Relaxed point defects in Nb5Al2C3 (R-3m)

Each is one defect in a periodic cell, named by the atoms that it adds and removes. Nearby atoms may have rearranged, and its site needn't be the most stable one. Unless it was free, the lattice is the bulk crystal's, which may come from another functional.

One Al vacancy (Al17C27Nb45), relaxed in r2SCAN:
89
Lattice="-3.1101 3.5913 16.5747 -7.7753 -4.4891 16.5747 -1.5551 -0.8978 33.1494" pbc="T T T"
Nb -3.109 -1.795 7.034
Nb -1.551 0.895 7.039
C -1.558 -0.9 8.279
Al -3.112 -1.797 11.773
Al -1.551 0.894 11.772
Nb -4.664 -2.693 14.018
Nb -3.111 -0.002 14.016
C -6.221 -3.591 15.254
C -4.661 -0.899 15.257
C -1.559 -0.9 15.256
C -3.109 1.796 15.255
Nb -7.774 -4.489 16.59
Nb -6.22 -1.796 16.584
Nb -3.11 -1.795 16.599
Nb -4.664 0.899 16.586
C -4.683 -2.704 17.922
C -3.11 0.021 17.923
Nb -6.215 -3.588 19.128
Nb -4.665 -0.897 19.139
Nb -1.554 -0.897 19.138
Nb -3.109 1.792 19.13
Al -6.237 -1.852 21.371
Al -3.111 -1.796 21.373
Al -4.627 0.938 21.372
Nb -6.223 -3.593 23.612
Nb -7.775 -0.9 23.609
Nb -4.666 -0.897 23.607
Nb -1.554 -0.897 23.608
Nb -3.11 1.8 23.613
C -4.684 -2.704 24.834
C -6.219 -0.001 24.849
C -3.111 0.021 24.834
C -7.776 -2.689 24.853
Nb -7.775 -4.489 26.092
Nb -6.222 -1.795 26.098
Nb -3.112 -1.797 26.083
Nb -4.667 0.898 26.097
Al -6.223 -3.593 28.348
Al -7.773 -0.895 28.346
Al -4.659 -0.902 28.346
Al -1.564 -0.903 28.345
Al -3.111 1.801 28.347
Nb -7.777 -4.49 30.593
Nb -9.332 -1.796 30.59
Nb -6.221 -1.795 30.592
Nb -3.112 -1.796 30.596
Nb -4.667 0.898 30.591
C -7.775 -2.693 31.827
C -4.666 -2.694 31.828
C -6.22 0.004 31.831
C -3.109 0 31.83
Nb -9.33 -3.589 33.159
Nb -6.219 -3.591 33.16
Nb -7.775 -0.898 33.158
Nb -4.663 -0.898 33.16
C -7.776 -4.49 34.482
C -9.326 -1.797 34.485
C -6.22 -1.794 34.482
C -3.113 -1.797 34.486
C -4.646 0.887 34.498
Nb -7.778 -2.691 35.709
Nb -4.661 -2.691 35.709
Nb -6.219 0 35.713
Nb -3.113 0.003 35.704
Al -9.37 -3.551 37.947
Al -6.22 -3.591 37.948
Al -7.833 -0.884 37.945
Al -4.611 -0.885 37.946
Nb -7.777 -2.692 40.184
Nb -6.22 -0.001 40.181
C -7.777 -4.49 41.424
C -9.327 -1.798 41.428
C -6.221 -1.794 41.424
C -4.647 0.887 41.409
Nb -9.33 -3.591 42.672
Nb -6.221 -3.592 42.668
Nb -7.776 -0.9 42.672
Nb -4.666 -0.9 42.671
Al -7.772 -2.693 44.921
Al -6.221 0.007 44.921
Nb -9.331 -3.592 47.165
Nb -7.775 -0.899 47.167
C -9.33 -1.795 48.402
Nb -10.884 -2.694 49.733
C -9.33 -3.587 51.06
C -7.774 -0.898 51.057
Nb -9.329 -1.799 52.284
Al -10.871 -2.748 54.521
Nb -10.885 -2.693 59.247
